Relaxed crystal structures

LaCr2B6 (Immm), relaxed in r2SCAN:
{"group": "Immm", "cell": {"a": 3.12, "b": 6.688, "c": 8.368}, "sites": [["La", "2a", 0, 0, 0], ["Cr", "4j", 0.5, 0, 0.3451], ["B", "4h", 0, 0.1371, 0.5], ["B", "8l", 0, 0.2329, 0.3022]]}

Nb2VB6 (P6/mmm), relaxed in r2SCAN:
{"group": "P6/mmm", "cell": {"a": 3.066, "c": 9.666}, "sites": [["Nb", "2e", 0, 0, 0.3261], ["V", "1a", 0, 0, 0], ["B", "2d", "1/3", "2/3", 0.5], ["B", "4h", "1/3", "2/3", 0.1532]]}

Zr2B (R-3m), relaxed in r2SCAN:
{"group": "R-3m", "cell": {"a": 3.203, "c": 34.492}, "sites": [["Zr", "6c", 0, 0, 0.0499], ["Zr", "6c", 0, 0, 0.2035], ["B", "6c", 0, 0, 0.3335]]}

Zr2B (I4/mcm), relaxed in r2SCAN:
{"group": "I4/mcm", "cell": {"a": 6.107, "c": 5.309}, "sites": [["Zr", "8h", 0.1662, 0.6662, 0], ["B", "4a", 0, 0, 0.25]]}

Zr2B (I4/m), relaxed in r2SCAN:
{"group": "I4/m", "cell": {"a": 6.139, "c": 5.246}, "sites": [["Zr", "8h", 0.177, 0.654, 0], ["B", "4e", 0, 0, 0.1713]]}

TaAlB (Cmcm), relaxed in r2SCAN:
{"group": "Cmcm", "cell": {"a": 3.312, "b": 14.557, "c": 3.095}, "sites": [["Ta", "4c", 0, 0.0889, 0.25], ["Al", "4c", 0, 0.2989, 0.25], ["B", "4c", 0, 0.4688, 0.25]]}

TiCrB4 (P6/mmm), relaxed in r2SCAN:
{"group": "P6/mmm", "cell": {"a": 3.019, "c": 6.207}, "sites": [["Ti", "1a", 0, 0, 0], ["Cr", "1b", 0, 0, 0.5], ["B", "4h", "1/3", "2/3", 0.2587]]}

Zr2B (P-6m2), relaxed in r2SCAN:
{"group": "P-6m2", "cell": {"a": 3.202, "c": 22.808}, "sites": [["Zr", "1a", 0, 0, 0], ["Zr", "2g", 0, 0, 0.1533], ["Zr", "2h", "1/3", "2/3", 0.2725], ["Zr", "2g", 0, 0, 0.3856], ["Zr", "1d", "1/3", "2/3", 0.5], ["B", "2h", "1/3", "2/3", 0.0778], ["B", "2i", "2/3", "1/3", 0.0779]]}
